Relaxed crystal structures

Tl2Ag5O6 (P-31m), relaxed in r2SCAN:
{"group": "P-31m", "cell": {"a": 5.95, "c": 6.351}, "sites": [["Tl", "2d", "1/3", "2/3", 0.5], ["Ag", "2e", 0, 0, 0.2308], ["Ag", "3f", 0.5, 0, 0], ["O", "6k", 0.6297, 0, 0.6994]]}

Ag4O3 (C2/m), relaxed in r2SCAN:
{"group": "C2/m", "cell": {"a": 12.105, "b": 6.497, "c": 6.462, "beta": 117.56}, "sites": [["Ag", "2a", 0, 0, 0], ["Ag", "2b", 0, 0.5, 0], ["Ag", "2c", 0, 0, 0.5], ["Ag", "2d", 0, 0.5, 0.5], ["Ag", "4e", 0.25, 0.25, 0], ["Ag", "4f", 0.25, 0.25, 0.5], ["O", "4i", 0.1206, 0, 0.3551], ["O", "4i", 0.369, 0, 0.1232], ["O", "4i", 0.3735, 0, 0.6511]]}

TlAg3O4 (Fm-3m), relaxed in r2SCAN:
{"group": "Fm-3m", "cell": {"a": 10.001}, "sites": [["Tl", "4a", 0, 0, 0], ["Tl", "4b", 0.5, 0.5, 0.5], ["Ag", "24d", 0, 0.25, 0.25], ["O", "32f", 0.1403, 0.1403, 0.1403]]}

AgO (P42/mmc), relaxed in HSE06:
{"group": "P4_2/mmc", "cell": {"a": 3.26, "c": 5.493}, "sites": [["Ag", "2c", 0, 0.5, 0], ["O", "2e", 0, 0, 0.25]]}

TlAg2O3 (C2/m), relaxed in r2SCAN:
{"group": "C2/m", "cell": {"a": 6.096, "b": 9.788, "c": 6.413, "beta": 98.97}, "sites": [["Tl", "4g", 0, 0.334, 0], ["Ag", "2a", 0, 0, 0], ["Ag", "2d", 0.5, 0, 0.5], ["Ag", "4h", 0.5, 0.3475, 0.5], ["O", "4i", 0.3906, 0, 0.188], ["O", "8j", 0.3857, 0.3466, 0.1727]]}
